Relaxed structures: SrPt4Ge12

The amount of Au in SrPt4Ge12 was varied, by putting it in place of one Pt atom in cells of 34 and 17 atoms. In each cell the atoms and the lattice relaxed.

SrPt4Ge12 (Im-3), relaxed in r2SCAN (our DFT code):
{"group": "Im-3", "cell": {"a": 8.682}, "sites": [["Ge", "24g", 0, 0.3551, 0.1504], ["Pt", "8c", 0.25, 0.25, 0.25], ["Sr", "2a", 0, 0, 0]]}

SrPt4Ge12 (Im-3), relaxed in PBEsol (our DFT code):
{"group": "Im-3", "cell": {"a": 8.645}, "sites": [["Ge", "24g", 0, 0.3544, 0.151], ["Pt", "8c", 0.25, 0.25, 0.25], ["Sr", "2a", 0, 0, 0]]}

SrPt4Ge12 (Im-3), relaxed in BEEF-vdW (VASP):
{"group": "Im-3", "cell": {"a": 8.827}, "sites": [["Ge", "24g", 0, 0.3551, 0.1504], ["Pt", "8c", 0.25, 0.25, 0.25], ["Sr", "2a", 0, 0, 0]]}

SrPt4Ge12 (Im-3), relaxed in vdW-DF-cx (VASP):
{"group": "Im-3", "cell": {"a": 8.71}, "sites": [["Ge", "24g", 0, 0.3538, 0.1513], ["Pt", "8c", 0.25, 0.25, 0.25], ["Sr", "2a", 0, 0, 0]]}

SrPt4Ge12 (Im-3), relaxed in r2SCAN+SOC (our DFT code):
{"group": "Im-3", "cell": {"a": 8.675}, "sites": [["Ge", "24g", 0, 0.3551, 0.1507], ["Pt", "8c", 0.25, 0.25, 0.25], ["Sr", "2a", 0, 0, 0]]}

SrPt4Ge12 (Im-3), relaxed in HSE06 (our DFT code):
{"group": "Im-3", "cell": {"a": 8.675}, "sites": [["Ge", "24g", 0, 0.3551, 0.152], ["Pt", "8c", 0.25, 0.25, 0.25], ["Sr", "2a", 0, 0, 0]]}

SrPt4Ge12 (Im-3), relaxed in optB88-vdW (CP2K):
{"group": "Im-3", "cell": {"a": 8.854}, "sites": [["Ge", "24g", 0, 0.3538, 0.1505], ["Pt", "8c", 0.25, 0.25, 0.25], ["Sr", "2a", 0, 0, 0]]}

Au substituting for Pt in SrPt4Ge12 (Im-3), 12.5% Au, relaxed in r2SCAN (our DFT code):
{"group": "R-3", "cell": {"a": 12.222, "c": 15.271}, "sites": [["Au", "3b", 0, 0, 0.5], ["Ge", "18f", 0.0189, 0.1871, 0.0819], ["Ge", "18f", 0.0222, 0.1949, 0.5839], ["Ge", "18f", 0.0436, 0.598, 0.3505], ["Ge", "18f", 0.047, 0.5979, 0.8506], ["Pt", "3a", 0, 0, 0], ["Pt", "9d", 0, 0.5, 0.5], ["Pt", "9e", 0, 0.5, 0], ["Sr", "6c", 0, 0, 0.2501]]}

Au substituting for Pt in SrPt4Ge12 (Im-3), 12.5% Au, relaxed in PBEsol (our DFT code):
{"group": "R-3", "cell": {"a": 12.171, "c": 15.196}, "sites": [["Au", "3b", 0, 0, 0.5], ["Ge", "18f", 0.0184, 0.1865, 0.0819], ["Ge", "18f", 0.0217, 0.1937, 0.5838], ["Ge", "18f", 0.0439, 0.5984, 0.3508], ["Ge", "18f", 0.0472, 0.5983, 0.851], ["Pt", "3a", 0, 0, 0], ["Pt", "9d", 0, 0.5, 0.5], ["Pt", "9e", 0, 0.5, 0], ["Sr", "6c", 0, 0, 0.2499]]}

Au substituting for Pt in SrPt4Ge12 (Im-3), 12.5% Au, relaxed in BEEF-vdW (VASP):
{"group": "R-3", "cell": {"a": 12.419, "c": 15.569}, "sites": [["Au", "3b", 0, 0, 0.5], ["Ge", "18f", 0.019, 0.1868, 0.0823], ["Ge", "18f", 0.024, 0.1968, 0.5847], ["Ge", "18f", 0.0418, 0.5981, 0.3513], ["Ge", "18f", 0.0476, 0.5976, 0.8508], ["Pt", "3a", 0, 0, 0], ["Pt", "9d", 0, 0.5, 0.5], ["Pt", "9e", 0, 0.5, 0], ["Sr", "6c", 0, 0, 0.2504]]}

Au substituting for Pt in SrPt4Ge12 (Im-3), 12.5% Au, relaxed in r2SCAN+SOC (our DFT code):
{"group": "R-3", "cell": {"a": 12.231, "c": 15.201}, "sites": [["Au", "3b", 0, 0, 0.5], ["Ge", "18f", 0.0184, 0.1867, 0.0818], ["Ge", "18f", 0.0214, 0.1939, 0.5837], ["Ge", "18f", 0.0442, 0.5983, 0.35], ["Ge", "18f", 0.0472, 0.5982, 0.8502], ["Pt", "3a", 0, 0, 0], ["Pt", "9d", 0, 0.5, 0.5], ["Pt", "9e", 0, 0.5, 0], ["Sr", "6c", 0, 0, 0.25]]}

Au substituting for Pt in SrPt4Ge12 (Im-3), 12.5% Au, relaxed in HSE06 (our DFT code):
{"group": "R-3", "cell": {"a": 12.174, "c": 15.35}, "sites": [["Au", "3b", 0, 0, 0.5], ["Ge", "18f", 0.0191, 0.1877, 0.0817], ["Ge", "18f", 0.0231, 0.1961, 0.5841], ["Ge", "18f", 0.0421, 0.5983, 0.3521], ["Ge", "18f", 0.0459, 0.5984, 0.8522], ["Pt", "3a", 0, 0, 0], ["Pt", "9d", 0, 0.5, 0.5], ["Pt", "9e", 0, 0.5, 0], ["Sr", "6c", 0, 0, 0.2499]]}

Au substituting for Pt in SrPt4Ge12 (Im-3), 12.5% Au, relaxed in optB88-vdW (CP2K):
{"group": "R-3", "cell": {"a": 12.495, "c": 15.492}, "sites": [["Au", "3b", 0, 0, 0.5], ["Ge", "18f", 0.018, 0.1859, 0.0821], ["Ge", "18f", 0.021, 0.1931, 0.5838], ["Ge", "18f", 0.0452, 0.5987, 0.3502], ["Ge", "18f", 0.0481, 0.5986, 0.8504], ["Pt", "3a", 0, 0, 0], ["Pt", "9d", 0, 0.5, 0.5], ["Pt", "9e", 0, 0.5, 0], ["Sr", "6c", 0, 0, 0.2499]]}

Au substituting for Pt in SrPt4Ge12 (Im-3), 25% Au, relaxed in r2SCAN (our DFT code):
{"group": "R-3", "cell": {"a": 12.245, "c": 7.649}, "sites": [["Au", "3b", 0, 0, 0.5], ["Ge", "18f", 0.0213, 0.8273, 0.3325], ["Ge", "18f", 0.0455, 0.4473, 0.7979], ["Pt", "9d", 0, 0.5, 0.5], ["Sr", "3a", 0, 0, 0]]}

Au substituting for Pt in SrPt4Ge12 (Im-3), 25% Au, relaxed in PBEsol (our DFT code):
{"group": "R-3", "cell": {"a": 12.178, "c": 7.628}, "sites": [["Au", "3b", 0, 0, 0.5], ["Ge", "18f", 0.0211, 0.8279, 0.3327], ["Ge", "18f", 0.0454, 0.447, 0.7965], ["Pt", "9d", 0, 0.5, 0.5], ["Sr", "3a", 0, 0, 0]]}

Au substituting for Pt in SrPt4Ge12 (Im-3), 25% Au, relaxed in BEEF-vdW (VASP):
{"group": "R-3", "cell": {"a": 12.446, "c": 7.806}, "sites": [["Au", "3b", 0, 0, 0.5], ["Ge", "18f", 0.0223, 0.827, 0.3315], ["Ge", "18f", 0.0449, 0.4466, 0.7965], ["Pt", "9d", 0, 0.5, 0.5], ["Sr", "3a", 0, 0, 0]]}

Au substituting for Pt in SrPt4Ge12 (Im-3), 25% Au, relaxed in vdW-DF-cx (VASP):
{"group": "R-3", "cell": {"a": 12.271, "c": 7.685}, "sites": [["Au", "3b", 0, 0, 0.5], ["Ge", "18f", 0.0207, 0.8281, 0.3325], ["Ge", "18f", 0.0457, 0.447, 0.7959], ["Pt", "9d", 0, 0.5, 0.5], ["Sr", "3a", 0, 0, 0]]}

Au substituting for Pt in SrPt4Ge12 (Im-3), 25% Au, relaxed in r2SCAN+SOC (our DFT code):
{"group": "R-3", "cell": {"a": 12.231, "c": 7.643}, "sites": [["Au", "3b", 0, 0, 0.5], ["Ge", "18f", 0.0212, 0.8276, 0.3327], ["Ge", "18f", 0.0455, 0.4473, 0.7978], ["Pt", "9d", 0, 0.5, 0.5], ["Sr", "3a", 0, 0, 0]]}

Au substituting for Pt in SrPt4Ge12 (Im-3), 25% Au, relaxed in HSE06 (our DFT code):
{"group": "R-3", "cell": {"a": 12.206, "c": 7.68}, "sites": [["Au", "3b", 0, 0, 0.5], ["Ge", "18f", 0.022, 0.8272, 0.3323], ["Ge", "18f", 0.0444, 0.4459, 0.7951], ["Pt", "9d", 0, 0.5, 0.5], ["Sr", "3a", 0, 0, 0]]}

Au substituting for Pt in SrPt4Ge12 (Im-3), 25% Au, relaxed in optB88-vdW (CP2K):
{"group": "R-3", "cell": {"a": 12.501, "c": 7.782}, "sites": [["Au", "3b", 0, 0, 0.5], ["Ge", "18f", 0.0205, 0.8277, 0.3328], ["Ge", "18f", 0.0466, 0.4479, 0.7977], ["Pt", "9d", 0, 0.5, 0.5], ["Sr", "3a", 0, 0, 0]]}
